Relaxed surfaces of HfN (Fm-3m)

Miller indices refer to the conventional cell with roughly a = 4.5 Å. A slab's termination, or an adsorbate's site, needn't be the most stable one. Unless it was free, the lattice is the bulk crystal's, which may come from another functional.

A (100) slab with S added as an adsorbate (Hf16N16S), relaxed in RPBE with the first 16 atoms held:
33
Lattice="6.4688 0 0 0 6.4688 0 0 0 21.8612" pbc="T T F"
N 1.617 1.617 6.189
N 4.852 1.617 6.189
N 1.617 4.852 6.189
N 4.852 4.852 6.189
Hf 0 0 6.358
Hf 3.234 0 6.358
Hf 0 3.234 6.358
Hf 3.234 3.234 6.358
N 0 0 8.508
N 3.234 0 8.508
N 0 3.234 8.508
N 3.234 3.234 8.508
Hf 1.617 1.617 8.56
Hf 4.852 1.617 8.56
Hf 1.617 4.852 8.56
Hf 4.852 4.852 8.56
Hf 0.035 0 10.754
Hf 3.199 0 10.754
Hf 0.049 3.234 10.772
Hf 3.186 3.234 10.772
N 4.852 1.636 10.879
N 4.852 4.833 10.879
N 1.617 1.615 10.959
N 1.617 4.854 10.959
N 3.347 0 12.942
N 6.356 0 12.942
Hf 4.852 1.609 12.981
Hf 4.852 4.86 12.981
N 0.014 3.234 13.166
N 3.221 3.234 13.166
Hf 1.617 1.559 13.282
Hf 1.617 4.91 13.282
S 1.617 0 15.31

A (100) slab with S added as an adsorbate (Hf16N16S), relaxed in RPBE with the first 16 atoms held:
33
Lattice="6.4688 0 0 0 6.4688 0 0 0 21.8612" pbc="T T F"
N 1.617 1.617 6.189
N 4.852 1.617 6.189
N 1.617 4.852 6.189
N 4.852 4.852 6.189
Hf 0 0 6.358
Hf 3.234 0 6.358
Hf 0 3.234 6.358
Hf 3.234 3.234 6.358
N 0 0 8.508
N 3.234 0 8.508
N 0 3.234 8.508
N 3.234 3.234 8.508
Hf 1.617 1.617 8.56
Hf 4.852 1.617 8.56
Hf 1.617 4.852 8.56
Hf 4.852 4.852 8.56
Hf 0.03 0.03 10.761
Hf 3.204 0.03 10.761
Hf 0.03 3.204 10.761
Hf 3.204 3.204 10.761
N 1.617 1.617 10.886
N 4.852 1.617 10.903
N 1.617 4.852 10.903
N 4.852 4.852 10.913
Hf 4.852 1.617 13.029
Hf 1.617 4.852 13.029
Hf 4.852 4.852 12.993
N 3.258 3.258 13.067
N 6.445 3.258 13.067
N 3.258 6.445 13.067
N 6.445 6.445 13.067
Hf 1.617 1.617 13.486
S 1.617 1.617 15.766
